Relaxed surfaces of LuIrSi (Pnma)

Miller indices refer to the conventional cell with roughly a = 6.7 Å, b = 4.1 Å, c = 7.4 Å. A slab's termination, or an adsorbate's site, needn't be the most stable one. Unless it was free, the lattice is the bulk crystal's, which may come from another functional.

A (210) slab (16 Ir, 16 Lu and 16 Si atoms), relaxed in RPBE:
48
Lattice="7.4827 0 0 0 10.7543 0 0 0 24.9021" pbc="T T F"
Si 0.84 0.434 7.667
Si 2.901 5.811 7.667
Lu 2.283 2.977 7.95
Lu 1.458 8.354 7.95
Ir 3.106 0.04 8.508
Ir 0.635 5.417 8.508
Ir 7.015 2.131 8.837
Ir 4.21 7.509 8.837
Lu 5.303 4.609 9.024
Lu 5.921 9.986 9.024
Si 4.601 1.767 9.364
Si 6.623 7.144 9.364
Si 0.781 3.723 10.222
Si 2.961 9.1 10.222
Lu 1.343 0.772 10.533
Lu 2.398 6.149 10.533
Ir 3.232 3.154 10.933
Ir 0.509 8.531 10.933
Ir 4.249 0.166 11.328
Ir 6.975 5.543 11.328
Lu 6.072 2.457 11.777
Lu 5.152 7.834 11.777
Si 4.597 4.907 12.044
Si 6.627 10.284 12.044
Si 2.885 1.618 12.858
Si 0.856 6.995 12.858
Lu 1.41 4.069 13.125
Lu 2.331 9.446 13.125
Ir 0.508 0.983 13.574
Ir 3.234 6.36 13.574
Ir 4.25 3.372 13.969
Ir 6.974 8.749 13.969
Lu 5.084 0.376 14.369
Lu 6.14 5.754 14.369
Si 6.702 2.803 14.68
Si 4.522 8.18 14.68
Si 2.882 4.758 15.538
Si 0.859 10.135 15.538
Lu 2.179 1.917 15.879
Lu 1.562 7.294 15.879
Ir 0.468 4.394 16.065
Ir 3.273 9.771 16.065
Ir 6.848 1.109 16.394
Ir 4.376 6.486 16.394
Lu 5.2 3.548 16.952
Lu 6.024 8.926 16.952
Si 4.581 0.714 17.235
Si 6.643 6.091 17.235

A (210) slab with O added as an adsorbate (16 Ir, 16 Lu, 1 O and 16 Si atoms), relaxed in RPBE with the first 24 atoms held:
49
Lattice="7.4827 0 0 0 10.7543 0 0 0 24.9021" pbc="T T F"
Si 0.84 0.434 6.417
Si 2.901 5.811 6.417
Lu 2.283 2.977 6.7
Lu 1.458 8.354 6.7
Ir 3.106 0.04 7.258
Ir 0.635 5.417 7.258
Ir 7.015 2.131 7.587
Ir 4.21 7.509 7.587
Lu 5.303 4.609 7.774
Lu 5.921 9.986 7.774
Si 4.601 1.767 8.114
Si 6.623 7.144 8.114
Si 0.781 3.723 8.972
Si 2.961 9.1 8.972
Lu 1.343 0.772 9.283
Lu 2.398 6.149 9.283
Ir 3.232 3.154 9.683
Ir 0.509 8.531 9.683
Ir 4.249 0.166 10.078
Ir 6.975 5.543 10.078
Lu 6.072 2.457 10.527
Lu 5.152 7.834 10.527
Si 4.597 4.907 10.794
Si 6.627 10.284 10.794
Si 2.87 1.616 11.62
Si 0.853 6.99 11.606
Lu 1.397 4.059 11.883
Lu 2.333 9.436 11.868
Ir 0.491 0.977 12.336
Ir 3.241 6.368 12.309
Ir 4.229 3.373 12.725
Ir 6.995 8.754 12.713
Lu 5.077 0.37 13.108
Lu 6.132 5.746 13.12
Si 4.548 8.186 13.409
Si 6.678 2.801 13.455
Si 2.875 4.79 14.258
Si 0.884 10.149 14.288
Lu 1.542 7.294 14.619
Lu 2.176 1.951 14.762
Ir 0.467 4.419 14.795
Ir 3.297 9.762 14.81
Ir 6.801 1.089 15.15
Ir 4.364 6.517 15.132
Lu 6.053 8.895 15.697
Lu 5.148 3.558 15.758
Si 4.623 0.626 16.022
Si 6.624 6.083 15.988
O 3.706 2.042 16.406
